Relaxed structures: P63/mmc Pt2Si3(0001) on Fm-3m Rh(111)

4 cells of Pt2Si3(0001) on 9 of Rh(111), with [2-1-10] along [10-1]; the film is strained by +3.1% and +3.1% in the plane and −1.9% along its normal. The learned potential PET-MAD placed the film on the substrate, for up to three pairs of terminations. DFT then relaxed up to 6 Å on each side of the interface, with the rest of the substrate held and the rest of the film rigid, and the same atoms of each slab alone.

The interface (16 Pt, 54 Rh and 24 Si atoms), relaxed in r2SCAN+rVV10:
94
Lattice="8.0494 0 0 -4.0247 6.971 0 0 0 35.84" pbc="T T F"
Rh 1.344 0.774 6.674
Rh 4.027 0.774 6.674
Rh 6.71 0.774 6.674
Rh 0.002 3.098 6.674
Rh 2.685 3.098 6.674
Rh 5.368 3.098 6.674
Rh -1.339 5.421 6.674
Rh 1.344 5.421 6.674
Rh 4.027 5.421 6.674
Rh 0.001 1.547 8.813
Rh 2.684 1.547 8.813
Rh 5.367 1.547 8.813
Rh -1.341 3.87 8.813
Rh 1.342 3.87 8.813
Rh 4.026 3.87 8.813
Rh -2.682 6.194 8.813
Rh 0.001 6.194 8.813
Rh 2.684 6.194 8.813
Rh 0.006 0.005 10.976
Rh 2.689 0.005 10.976
Rh 5.372 0.005 10.976
Rh -1.336 2.328 10.976
Rh 1.348 2.328 10.976
Rh 4.031 2.328 10.976
Rh -2.677 4.652 10.976
Rh 0.006 4.652 10.976
Rh 2.689 4.652 10.976
Rh 0.019 3.094 13.142
Rh 1.368 0.759 13.169
Rh 4.041 0.772 13.186
Rh 6.712 0.763 13.173
Rh 2.715 3.094 13.169
Rh 5.368 3.092 13.173
Rh -1.329 5.433 13.173
Rh 1.359 5.434 13.173
Rh 4.039 5.42 13.182
Rh -0.007 1.546 15.285
Rh -1.356 3.888 15.282
Rh 1.346 3.891 15.285
Rh 5.346 1.548 15.396
Rh 2.686 1.554 15.378
Rh 4.016 3.874 15.377
Rh -2.683 6.213 15.377
Rh -0.003 6.224 15.396
Rh 2.663 6.215 15.391
Rh -1.302 2.371 17.474
Rh 1.279 2.367 17.469
Rh -0.016 4.6 17.474
Rh 5.347 4.665 17.526
Rh -0.007 0.026 17.561
Rh 2.663 4.651 17.561
Rh 5.363 0.009 17.717
Rh 4.023 2.36 17.698
Rh -1.367 6.965 17.698
Si 2.259 1.801 19.383
Si 5.801 1.801 19.41
Si 4.026 5.428 19.412
Si 0.006 5.705 19.41
Pt -0.032 3.123 20.128
Pt 4.009 3.107 20.438
Pt -2.021 6.603 20.438
Pt 2.015 6.589 20.458
Si -0.011 0.852 21.134
Si 1.945 4.242 21.135
Si -2.003 4.262 21.142
Si 4.016 0.787 21.282
Si -0.062 3.137 22.645
Si 3.972 3.155 22.842
Si -2.082 6.607 22.842
Si 2.005 6.592 22.86
Pt 3.992 0.797 23.614
Pt -0.037 0.87 23.564
Pt 1.911 4.248 23.564
Pt -2.037 4.278 23.565
Si 2.093 1.912 24.947
Si 6.117 1.912 24.947
Si 0.08 5.397 24.947
Si 4.105 5.397 24.947
Pt 0.076 0.755 26.294
Pt 4.101 0.755 26.294
Pt -1.936 4.241 26.294
Pt 2.088 4.241 26.294
Si 0.077 3.079 26.94
Si 4.102 3.079 26.94
Si -1.935 6.564 26.94
Si 2.09 6.564 26.94
Si 0.073 0.748 28.765
Si 4.098 0.748 28.765
Si -1.939 4.233 28.765
Si 2.085 4.233 28.765
Pt 0.073 3.073 29.252
Pt 4.098 3.073 29.252
Pt -1.939 6.558 29.252
Pt 2.085 6.558 29.252

The strained slab of P63/mmc Pt2Si3(0001) alone (16 Pt and 24 Si atoms), relaxed in r2SCAN+rVV10:
40
Lattice="8.0494 0 0 -4.0247 6.971 0 0 0 23.04" pbc="T T F"
Si 2.121 1.879 6.722
Si 6.146 1.879 6.722
Si 0.109 5.365 6.723
Si 4.133 5.365 6.723
Pt 0.1 3.047 7.433
Pt 4.124 3.047 7.433
Pt -1.913 6.532 7.433
Pt 2.112 6.532 7.433
Si 0.104 0.72 8.262
Si 4.129 0.72 8.262
Si -1.908 4.206 8.262
Si 2.116 4.206 8.262
Si 0.227 2.97 9.912
Si 4.252 2.97 9.912
Si -1.785 6.456 9.912
Si 2.239 6.456 9.912
Pt 0.246 0.635 10.64
Pt 4.271 0.635 10.64
Pt -1.766 4.12 10.64
Pt 2.259 4.12 10.64
Si 2.016 1.941 12.015
Si 6.041 1.941 12.015
Si 0.004 5.426 12.015
Si 4.028 5.426 12.015
Pt -0.001 0.784 13.362
Pt 4.024 0.784 13.362
Pt -2.013 4.269 13.362
Pt 2.012 4.269 13.362
Si 0.001 3.107 14.008
Si 4.025 3.107 14.008
Si -2.012 6.593 14.008
Si 2.013 6.593 14.008
Si -0.004 0.777 15.833
Si 4.021 0.777 15.833
Si -2.016 4.262 15.833
Si 2.009 4.262 15.833
Pt -0.004 3.102 16.32
Pt 4.021 3.102 16.32
Pt -2.016 6.587 16.32
Pt 2.009 6.587 16.32

The interface (16 Pt, 54 Rh and 24 Si atoms), relaxed in r2SCAN+rVV10:
94
Lattice="8.0494 0 0 -4.0247 6.971 0 0 0 35.84" pbc="T T F"
Rh 1.344 0.774 6.641
Rh 4.027 0.774 6.641
Rh 6.71 0.774 6.641
Rh 0.002 3.098 6.641
Rh 2.685 3.098 6.641
Rh 5.368 3.098 6.641
Rh -1.339 5.421 6.641
Rh 1.344 5.421 6.641
Rh 4.027 5.421 6.641
Rh 0.001 1.547 8.78
Rh 2.684 1.547 8.78
Rh 5.367 1.547 8.78
Rh -1.341 3.87 8.78
Rh 1.342 3.87 8.78
Rh 4.026 3.87 8.78
Rh -2.682 6.194 8.78
Rh 0.001 6.194 8.78
Rh 2.684 6.194 8.78
Rh 0.006 0.005 10.943
Rh 2.689 0.005 10.943
Rh 5.372 0.005 10.943
Rh -1.336 2.328 10.943
Rh 1.348 2.328 10.943
Rh 4.031 2.328 10.943
Rh -2.677 4.652 10.943
Rh 0.006 4.652 10.943
Rh 2.689 4.652 10.943
Rh 1.362 0.773 13.147
Rh 4.047 0.771 13.14
Rh 0.031 3.086 13.116
Rh 2.701 3.094 13.143
Rh 5.371 3.085 13.116
Rh -1.321 5.435 13.113
Rh 6.725 0.767 13.16
Rh 1.367 5.424 13.158
Rh 4.041 5.42 13.163
Rh -1.348 3.886 15.198
Rh 0 1.555 15.316
Rh 2.688 1.556 15.326
Rh 5.357 1.558 15.33
Rh 1.342 3.885 15.318
Rh 4.01 3.88 15.319
Rh -2.692 6.215 15.319
Rh -0.004 6.211 15.322
Rh 2.675 6.204 15.415
Rh -2.643 4.636 17.433
Rh 1.31 2.35 17.528
Rh 4.024 2.348 17.545
Rh -1.343 2.4 17.452
Rh -0.06 4.631 17.469
Rh -1.361 6.956 17.528
Rh 8.037 0.019 17.628
Rh 2.677 4.667 17.645
Rh 5.363 0.018 17.656
Si 2.631 1.492 19.308
Si 6.632 1.258 19.374
Si 4.401 5.126 19.372
Si 0.972 5.212 19.368
Pt -1.454 3.83 19.986
Pt 0.591 0.345 20.296
Pt 4.537 0.4 20.292
Pt 2.621 3.701 20.26
Si 0.638 2.744 21.29
Si -1.337 6.149 21.299
Si 4.809 2.796 21.377
Si 3.058 6.437 21.956
Pt -0.935 4.118 22.762
Pt 1.109 0.653 22.911
Pt 5.178 0.708 22.887
Pt 3.172 4.165 22.879
Si 1.046 5.27 23.634
Si -0.908 1.835 23.678
Si 3.1 1.812 23.654
Si -2.91 5.281 23.673
Si 1.03 0.629 25.275
Si 5.055 0.629 25.275
Si -0.982 4.114 25.275
Si 3.042 4.114 25.275
Pt -1.016 1.771 26.032
Pt 3.009 1.771 26.032
Pt -3.028 5.257 26.032
Pt 0.996 5.257 26.032
Si 1.621 3.3 27.62
Si 5.645 3.3 27.62
Si -0.392 6.785 27.62
Si 3.633 6.785 27.62
Pt -0.328 2.181 28.709
Pt 3.697 2.181 28.709
Pt -2.34 5.667 28.709
Pt 1.685 5.667 28.709
Si 1.661 1.006 29.265
Si 5.685 1.006 29.265
Si -0.352 4.492 29.265
Si 3.673 4.492 29.265

The strained slab of P63/mmc Pt2Si3(0001) alone (16 Pt and 24 Si atoms), relaxed in r2SCAN+rVV10:
40
Lattice="8.0494 0 0 -4.0247 6.971 0 0 0 23.04" pbc="T T F"
Si 2.643 1.487 6.67
Si 6.668 1.487 6.67
Si 0.631 4.972 6.67
Si 4.656 4.972 6.67
Pt 0.598 0.314 7.259
Pt 4.623 0.314 7.259
Pt -1.414 3.799 7.259
Pt 2.611 3.799 7.259
Si 0.657 2.67 8.346
Si 4.682 2.67 8.346
Si -1.355 6.156 8.346
Si 2.669 6.156 8.346
Pt 1.27 0.704 9.93
Pt 5.295 0.704 9.93
Pt -0.742 4.189 9.93
Pt 3.283 4.189 9.93
Si -0.769 1.825 10.727
Si 3.256 1.825 10.727
Si -2.781 5.31 10.727
Si 1.244 5.311 10.727
Si 1.198 0.655 12.326
Si 5.222 0.655 12.326
Si -0.815 4.141 12.326
Si 3.21 4.141 12.326
Pt -0.848 1.797 13.083
Pt 3.176 1.797 13.083
Pt -2.861 5.283 13.083
Pt 1.164 5.283 13.083
Si 1.788 3.326 14.671
Si 5.813 3.326 14.671
Si -0.224 6.811 14.671
Si 3.801 6.811 14.671
Pt -0.16 2.208 15.76
Pt 3.865 2.208 15.76
Pt -2.172 5.693 15.76
Pt 1.852 5.693 15.76
Si 1.828 1.032 16.316
Si 5.853 1.032 16.316
Si -0.184 4.518 16.316
Si 3.841 4.518 16.316

The interface (16 Pt, 54 Rh and 24 Si atoms), relaxed in r2SCAN+rVV10:
94
Lattice="8.0494 0 0 -4.0247 6.971 0 0 0 35.84" pbc="T T F"
Rh 1.344 0.774 6.557
Rh 4.027 0.774 6.557
Rh 6.71 0.774 6.557
Rh 0.002 3.098 6.557
Rh 2.685 3.098 6.557
Rh 5.368 3.098 6.557
Rh -1.339 5.421 6.557
Rh 1.344 5.421 6.557
Rh 4.027 5.421 6.557
Rh 0.001 1.547 8.696
Rh 2.684 1.547 8.696
Rh 5.367 1.547 8.696
Rh -1.341 3.87 8.696
Rh 1.342 3.87 8.696
Rh 4.026 3.87 8.696
Rh -2.682 6.194 8.696
Rh 0.001 6.194 8.696
Rh 2.684 6.194 8.696
Rh 0.006 0.005 10.859
Rh 2.689 0.005 10.859
Rh 5.372 0.005 10.859
Rh -1.336 2.328 10.859
Rh 1.348 2.328 10.859
Rh 4.031 2.328 10.859
Rh -2.677 4.652 10.859
Rh 0.006 4.652 10.859
Rh 2.689 4.652 10.859
Rh 2.711 3.08 13.049
Rh 1.361 5.417 13.016
Rh 4.059 5.415 13.05
Rh 1.362 0.768 13.096
Rh 4.039 0.784 13.058
Rh 6.733 0.78 13.053
Rh 0.012 3.082 13.053
Rh 5.383 3.094 13.067
Rh -1.339 5.413 13.058
Rh 1.34 3.856 15.164
Rh -0.015 6.209 15.164
Rh 2.702 6.213 15.164
Rh -0.021 1.566 15.299
Rh 2.699 1.565 15.298
Rh 5.375 1.582 15.273
Rh -1.361 3.856 15.272
Rh 4.05 3.864 15.268
Rh -2.686 6.184 15.3
Rh 0.045 4.676 17.263
Rh 2.635 4.677 17.262
Rh 1.341 6.922 17.262
Rh 2.692 0.001 17.412
Rh 1.335 2.348 17.43
Rh 4.003 6.969 17.434
Rh -2.68 4.647 17.645
Rh 4.028 2.325 17.65
Rh 6.697 2.333 17.699
Pt 1.344 0.784 19.595
Pt 5.359 0.772 19.64
Pt -0.684 4.269 19.642
Pt 3.369 4.255 19.634
Si -0.675 1.942 20.161
Si 3.364 1.942 20.194
Si -2.683 5.432 20.197
Si 1.351 5.418 20.268
Si 1.39 0.838 21.94
Si 5.412 0.824 21.976
Si -0.622 4.328 21.979
Si 3.398 4.325 21.974
Pt -0.595 1.999 22.718
Pt 3.425 2.002 22.729
Pt -2.614 5.5 22.734
Pt 1.417 5.485 22.768
Si 1.336 3.137 23.825
Si 5.361 3.149 23.823
Si -0.685 6.638 23.837
Si 3.346 6.639 23.837
Pt 2.847 1.796 25.419
Pt 6.872 1.796 25.419
Pt 0.835 5.281 25.419
Pt 4.859 5.281 25.419
Si 0.836 0.633 26.163
Si 4.861 0.633 26.163
Si -1.177 4.118 26.163
Si 2.848 4.118 26.163
Si 2.844 1.787 27.809
Si 6.868 1.787 27.809
Si 0.831 5.272 27.809
Si 4.856 5.272 27.809
Pt 0.831 0.625 28.66
Pt 4.856 0.625 28.66
Pt -1.181 4.11 28.66
Pt 2.844 4.11 28.66
Si 0.83 2.95 29.372
Si 4.855 2.95 29.372
Si -1.182 6.435 29.372
Si 2.843 6.435 29.372

The strained slab of P63/mmc Pt2Si3(0001) alone (16 Pt and 24 Si atoms), relaxed in r2SCAN+rVV10:
40
Lattice="8.0494 0 0 -4.0247 6.971 0 0 0 23.04" pbc="T T F"
Pt 0.261 0.743 6.68
Pt 4.286 0.743 6.68
Pt -1.75 4.229 6.68
Pt 2.274 4.229 6.68
Si 2.287 1.897 7.229
Si 6.312 1.897 7.229
Si 0.276 5.383 7.229
Si 4.3 5.382 7.229
Si 0.198 0.779 9
Si 4.222 0.779 9
Si -1.814 4.264 9
Si 2.21 4.264 9
Pt 2.189 1.952 9.687
Pt 6.214 1.952 9.687
Pt 0.177 5.438 9.687
Pt 4.202 5.438 9.687
Si 0.32 3.033 10.9
Si 4.345 3.032 10.9
Si -1.692 6.518 10.9
Si 2.333 6.518 10.9
Pt 2.804 1.599 12.36
Pt 6.829 1.599 12.36
Pt 0.792 5.085 12.36
Pt 4.817 5.085 12.36
Si 0.793 0.436 13.104
Si 4.818 0.436 13.104
Si -1.219 3.922 13.104
Si 2.805 3.922 13.104
Si 2.801 1.59 14.75
Si 6.826 1.59 14.75
Si 0.789 5.076 14.75
Si 4.813 5.076 14.75
Pt 0.788 0.428 15.601
Pt 4.813 0.428 15.601
Pt -1.224 3.914 15.601
Pt 2.801 3.914 15.601
Si 0.788 2.754 16.313
Si 4.812 2.754 16.313
Si -1.224 6.239 16.313
Si 2.8 6.239 16.313
